Relaxed structures from a DFT study of MoF4 adsorbed on Mo(110)

They can include metastable forms and reference structures, such as a clean host or a free molecule. Learned potentials proposed many of the starting structures, and made any amorphous part.

A slab (F4Mo65), relaxed in rev-vdW-DF2 with the first 32 atoms held:
69
Lattice="10.9074 0 0 -3.6358 10.2836 0 0 0 22.5" pbc="T T F"
Mo 0 0 6
Mo 2.727 0 6
Mo 5.454 0 6
Mo 8.181 0 6
Mo -0.909 2.571 6
Mo 1.818 2.571 6
Mo 4.545 2.571 6
Mo 7.272 2.571 6
Mo -1.818 5.142 6
Mo 0.909 5.142 6
Mo 3.636 5.142 6
Mo 6.363 5.142 6
Mo -2.727 7.713 6
Mo 0 7.713 6
Mo 2.727 7.713 6
Mo 5.454 7.713 6
Mo 0.909 1.285 8.226
Mo 3.636 1.285 8.226
Mo 6.363 1.285 8.226
Mo 9.089 1.285 8.226
Mo 0 3.856 8.226
Mo 2.727 3.856 8.226
Mo 5.454 3.856 8.226
Mo 8.181 3.856 8.226
Mo -0.909 6.427 8.226
Mo 1.818 6.427 8.226
Mo 4.545 6.427 8.226
Mo 7.272 6.427 8.226
Mo -1.818 8.998 8.226
Mo 0.909 8.998 8.226
Mo 3.636 8.998 8.226
Mo 6.363 8.998 8.226
Mo -1.794 5.176 10.434
Mo 1.794 10.25 10.434
Mo 2.712 0.007 10.461
Mo 8.158 0.016 10.482
Mo 10.883 0.017 10.47
Mo 1.818 2.571 10.455
Mo 4.567 2.555 10.482
Mo 7.272 2.571 10.455
Mo 9.976 2.587 10.482
Mo 0.924 5.135 10.461
Mo 3.66 5.125 10.47
Mo 6.385 5.126 10.482
Mo 0 7.713 10.473
Mo 2.738 7.701 10.461
Mo 5.454 7.713 10.455
Mo 8.169 7.725 10.461
Mo 0.895 1.296 12.593
Mo 3.579 1.272 12.585
Mo 2.741 3.846 12.593
Mo 0.057 3.869 12.585
Mo 1.833 6.417 12.597
Mo 4.559 6.417 12.594
Mo -0.892 6.451 12.564
Mo 7.264 6.485 12.585
Mo 3.643 8.94 12.585
Mo -1.833 9.008 12.597
Mo 0.892 8.974 12.564
Mo 6.348 9.008 12.594
Mo 6.291 1.184 12.663
Mo 9.084 1.29 12.715
Mo 5.46 3.852 12.715
Mo 8.252 3.958 12.663
Mo 7.271 2.572 14.619
F 6.121 0.941 14.833
F 8.423 4.201 14.834
F 8.895 1.426 14.902
F 5.647 3.716 14.903

A slab (F4Mo65), relaxed in rev-vdW-DF2 with the first 32 atoms held:
69
Lattice="10.9074 0 0 -3.6358 10.2836 0 0 0 22.5" pbc="T T F"
Mo 0 0 6
Mo 2.727 0 6
Mo 5.454 0 6
Mo 8.181 0 6
Mo -0.909 2.571 6
Mo 1.818 2.571 6
Mo 4.545 2.571 6
Mo 7.272 2.571 6
Mo -1.818 5.142 6
Mo 0.909 5.142 6
Mo 3.636 5.142 6
Mo 6.363 5.142 6
Mo -2.727 7.713 6
Mo 0 7.713 6
Mo 2.727 7.713 6
Mo 5.454 7.713 6
Mo 0.909 1.285 8.226
Mo 3.636 1.285 8.226
Mo 6.363 1.285 8.226
Mo 9.089 1.285 8.226
Mo 0 3.856 8.226
Mo 2.727 3.856 8.226
Mo 5.454 3.856 8.226
Mo 8.181 3.856 8.226
Mo -0.909 6.427 8.226
Mo 1.818 6.427 8.226
Mo 4.545 6.427 8.226
Mo 7.272 6.427 8.226
Mo -1.818 8.998 8.226
Mo 0.909 8.998 8.226
Mo 3.636 8.998 8.226
Mo 6.363 8.998 8.226
Mo -1.792 5.178 10.415
Mo 2.719 0.002 10.463
Mo 8.168 0.015 10.478
Mo 10.888 0.012 10.472
Mo 1.822 2.572 10.459
Mo 4.563 2.564 10.478
Mo 7.264 2.561 10.461
Mo 9.991 2.577 10.468
Mo 0.916 5.136 10.465
Mo 3.654 5.128 10.472
Mo 6.371 5.136 10.468
Mo 0.006 7.722 10.471
Mo 2.731 7.706 10.463
Mo 5.454 7.717 10.459
Mo 8.172 7.717 10.465
Mo 1.807 10.269 10.452
Mo 6.315 1.219 12.64
Mo 0.906 1.294 12.592
Mo 3.596 1.278 12.587
Mo 2.741 3.843 12.6
Mo 0.01 3.867 12.592
Mo 8.19 3.87 12.582
Mo -0.914 6.42 12.582
Mo 1.82 6.423 12.597
Mo 4.554 6.427 12.592
Mo 7.278 6.44 12.592
Mo -1.823 8.998 12.597
Mo 0.89 8.972 12.583
Mo 3.642 8.958 12.588
Mo 6.345 9.008 12.6
Mo 9.121 1.27 12.737
Mo 5.43 3.88 12.737
Mo 7.476 2.86 14.727
F 6.31 1.211 14.75
F 8.964 1.506 14.907
F 5.703 3.812 14.906
F 8.366 4.124 15.797

A slab (F4Mo65), relaxed in rev-vdW-DF2 with the first 32 atoms held:
69
Lattice="10.9074 0 0 -3.6358 10.2836 0 0 0 22.5" pbc="T T F"
Mo 0 0 6
Mo 2.727 0 6
Mo 5.454 0 6
Mo 8.181 0 6
Mo -0.909 2.571 6
Mo 1.818 2.571 6
Mo 4.545 2.571 6
Mo 7.272 2.571 6
Mo -1.818 5.142 6
Mo 0.909 5.142 6
Mo 3.636 5.142 6
Mo 6.363 5.142 6
Mo -2.727 7.713 6
Mo 0 7.713 6
Mo 2.727 7.713 6
Mo 5.454 7.713 6
Mo 0.909 1.285 8.226
Mo 3.636 1.285 8.226
Mo 6.363 1.285 8.226
Mo 9.089 1.285 8.226
Mo 0 3.856 8.226
Mo 2.727 3.856 8.226
Mo 5.454 3.856 8.226
Mo 8.181 3.856 8.226
Mo -0.909 6.427 8.226
Mo 1.818 6.427 8.226
Mo 4.545 6.427 8.226
Mo 7.272 6.427 8.226
Mo -1.818 8.998 8.226
Mo 0.909 8.998 8.226
Mo 3.636 8.998 8.226
Mo 6.363 8.998 8.226
Mo 0.933 5.176 10.435
Mo 4.521 10.25 10.435
Mo 2.703 0.017 10.47
Mo 5.438 0.006 10.461
Mo 10.885 0.016 10.482
Mo -0.909 2.571 10.455
Mo 1.795 2.587 10.482
Mo 4.545 2.571 10.455
Mo 7.294 2.555 10.482
Mo -1.795 5.126 10.482
Mo 3.651 5.135 10.461
Mo 6.387 5.125 10.47
Mo -2.727 7.713 10.455
Mo -0.011 7.725 10.461
Mo 2.727 7.713 10.472
Mo 5.465 7.7 10.461
Mo 3.622 1.296 12.593
Mo 6.305 1.273 12.585
Mo 5.468 3.845 12.593
Mo 2.785 3.869 12.585
Mo 4.559 6.418 12.598
Mo 7.287 6.417 12.593
Mo -0.916 6.486 12.585
Mo 1.835 6.451 12.565
Mo 6.37 8.94 12.585
Mo -1.833 9.008 12.593
Mo 0.894 9.009 12.598
Mo 3.619 8.974 12.564
Mo 9.016 1.182 12.664
Mo 0.898 1.293 12.714
Mo 8.19 3.85 12.715
Mo 0.074 3.96 12.664
Mo -0.908 2.57 14.619
F 8.846 0.94 14.834
F 0.243 4.2 14.834
F 0.715 1.422 14.901
F 8.376 3.717 14.901

A slab (F4Mo65), relaxed in rev-vdW-DF2 with the first 32 atoms held:
69
Lattice="10.9074 0 0 -3.6358 10.2836 0 0 0 22.5" pbc="T T F"
Mo 0 0 6
Mo 2.727 0 6
Mo 5.454 0 6
Mo 8.181 0 6
Mo -0.909 2.571 6
Mo 1.818 2.571 6
Mo 4.545 2.571 6
Mo 7.272 2.571 6
Mo -1.818 5.142 6
Mo 0.909 5.142 6
Mo 3.636 5.142 6
Mo 6.363 5.142 6
Mo -2.727 7.713 6
Mo 0 7.713 6
Mo 2.727 7.713 6
Mo 5.454 7.713 6
Mo 0.909 1.285 8.226
Mo 3.636 1.285 8.226
Mo 6.363 1.285 8.226
Mo 9.089 1.285 8.226
Mo 0 3.856 8.226
Mo 2.727 3.856 8.226
Mo 5.454 3.856 8.226
Mo 8.181 3.856 8.226
Mo -0.909 6.427 8.226
Mo 1.818 6.427 8.226
Mo 4.545 6.427 8.226
Mo 7.272 6.427 8.226
Mo -1.818 8.998 8.226
Mo 0.909 8.998 8.226
Mo 3.636 8.998 8.226
Mo 6.363 8.998 8.226
Mo 1.842 2.605 10.435
Mo 5.429 7.678 10.434
Mo 0 0 10.455
Mo 2.704 0.016 10.482
Mo 5.454 0 10.455
Mo -0.886 2.555 10.482
Mo 4.56 2.564 10.461
Mo 7.296 2.554 10.47
Mo -1.818 5.142 10.455
Mo 3.636 5.142 10.472
Mo 6.374 5.13 10.461
Mo 0.898 5.155 10.461
Mo -0.024 7.73 10.47
Mo 2.712 7.72 10.46
Mo 8.158 7.729 10.482
Mo 4.568 10.267 10.482
Mo 3.693 1.299 12.585
Mo 6.377 1.275 12.593
Mo 5.47 3.846 12.598
Mo 8.196 3.846 12.593
Mo -0.007 3.916 12.585
Mo 2.744 3.882 12.565
Mo -0.924 6.439 12.593
Mo 1.803 6.438 12.598
Mo 4.528 6.404 12.564
Mo 7.279 6.369 12.584
Mo 0.895 9.009 12.593
Mo 3.579 8.987 12.585
Mo 9.099 1.279 12.716
Mo 0.981 1.391 12.664
Mo 6.29 8.895 12.663
Mo -1.826 9.006 12.714
Mo 7.271 10.283 14.619
F 1.15 1.629 14.835
F 6.124 8.649 14.833
F 9.281 1.144 14.902
F -2.012 9.136 14.9

A slab (F4Mo65), relaxed in rev-vdW-DF2 with the first 32 atoms held:
69
Lattice="10.9074 0 0 -3.6358 10.2836 0 0 0 22.5" pbc="T T F"
Mo 0 0 6
Mo 2.727 0 6
Mo 5.454 0 6
Mo 8.181 0 6
Mo -0.909 2.571 6
Mo 1.818 2.571 6
Mo 4.545 2.571 6
Mo 7.272 2.571 6
Mo -1.818 5.142 6
Mo 0.909 5.142 6
Mo 3.636 5.142 6
Mo 6.363 5.142 6
Mo -2.727 7.713 6
Mo 0 7.713 6
Mo 2.727 7.713 6
Mo 5.454 7.713 6
Mo 0.909 1.285 8.226
Mo 3.636 1.285 8.226
Mo 6.363 1.285 8.226
Mo 9.089 1.285 8.226
Mo 0 3.856 8.226
Mo 2.727 3.856 8.226
Mo 5.454 3.856 8.226
Mo 8.181 3.856 8.226
Mo -0.909 6.427 8.226
Mo 1.818 6.427 8.226
Mo 4.545 6.427 8.226
Mo 7.272 6.427 8.226
Mo -1.818 8.998 8.226
Mo 0.909 8.998 8.226
Mo 3.636 8.998 8.226
Mo 6.363 8.998 8.226
Mo 4.558 2.575 10.443
Mo 4.547 10.282 10.445
Mo 2.707 0.005 10.491
Mo -0.903 2.568 10.46
Mo 1.844 2.572 10.472
Mo 7.279 2.57 10.457
Mo -1.819 5.144 10.454
Mo 0.909 5.146 10.464
Mo 3.629 5.138 10.476
Mo 6.364 5.144 10.469
Mo -0.011 7.722 10.482
Mo 2.719 7.713 10.458
Mo 5.451 7.711 10.464
Mo 8.181 7.703 10.454
Mo -3.626 10.278 10.465
Mo 1.817 10.28 10.468
Mo 6.42 1.3 12.562
Mo 9.041 1.298 12.599
Mo 2.73 3.843 12.617
Mo -0.015 3.906 12.579
Mo 5.456 3.853 12.583
Mo 8.19 3.872 12.603
Mo -0.913 6.417 12.599
Mo 1.809 6.447 12.615
Mo 4.532 6.419 12.598
Mo 7.269 6.406 12.589
Mo 1.01 8.963 12.636
Mo 3.646 8.988 12.608
Mo 6.329 8.978 12.556
Mo 0.833 1.325 12.714
Mo 3.633 1.26 12.664
Mo -1.842 8.966 12.674
F 4.284 0.172 14.523
Mo 2.261 0.782 14.716
F -1.727 9.096 14.838
F 0.296 1.247 14.865
F 2.725 2.307 15.726

A slab (F4Mo65), relaxed in rev-vdW-DF2 with the first 32 atoms held:
69
Lattice="10.9074 0 0 -3.6358 10.2836 0 0 0 22.5" pbc="T T F"
Mo 0 0 6
Mo 2.727 0 6
Mo 5.454 0 6
Mo 8.181 0 6
Mo -0.909 2.571 6
Mo 1.818 2.571 6
Mo 4.545 2.571 6
Mo 7.272 2.571 6
Mo -1.818 5.142 6
Mo 0.909 5.142 6
Mo 3.636 5.142 6
Mo 6.363 5.142 6
Mo -2.727 7.713 6
Mo 0 7.713 6
Mo 2.727 7.713 6
Mo 5.454 7.713 6
Mo 0.909 1.285 8.226
Mo 3.636 1.285 8.226
Mo 6.363 1.285 8.226
Mo 9.089 1.285 8.226
Mo 0 3.856 8.226
Mo 2.727 3.856 8.226
Mo 5.454 3.856 8.226
Mo 8.181 3.856 8.226
Mo -0.909 6.427 8.226
Mo 1.818 6.427 8.226
Mo 4.545 6.427 8.226
Mo 7.272 6.427 8.226
Mo -1.818 8.998 8.226
Mo 0.909 8.998 8.226
Mo 3.636 8.998 8.226
Mo 6.363 8.998 8.226
Mo 1.792 2.534 10.415
Mo 8.176 0.007 10.463
Mo 4.537 2.576 10.468
Mo 7.253 2.585 10.472
Mo 9.992 2.577 10.465
Mo 0.917 5.136 10.468
Mo 6.345 5.149 10.478
Mo 9.086 5.14 10.459
Mo 3.642 5.151 10.461
Mo -2.719 7.711 10.463
Mo 0.02 7.7 10.472
Mo 2.74 7.698 10.478
Mo 5.465 7.729 10.452
Mo -0.9 10.279 10.465
Mo 1.818 10.279 10.459
Mo 7.265 10.275 10.471
Mo 0.915 1.293 12.581
Mo 3.63 1.272 12.592
Mo 6.354 1.286 12.592
Mo 9.088 1.29 12.598
Mo -0.01 3.846 12.592
Mo 2.716 3.84 12.581
Mo 8.166 3.869 12.6
Mo -0.905 6.419 12.592
Mo 7.313 6.435 12.588
Mo 4.594 6.497 12.641
Mo -1.812 8.998 12.598
Mo 0.927 8.988 12.6
Mo 3.63 9.04 12.588
Mo 6.382 9.025 12.582
Mo 5.476 3.836 12.738
Mo 1.792 6.441 12.738
Mo 3.441 4.865 14.723
F 4.606 6.515 14.752
F 5.21 3.909 14.908
F 1.948 6.212 14.909
F 2.545 3.59 15.774
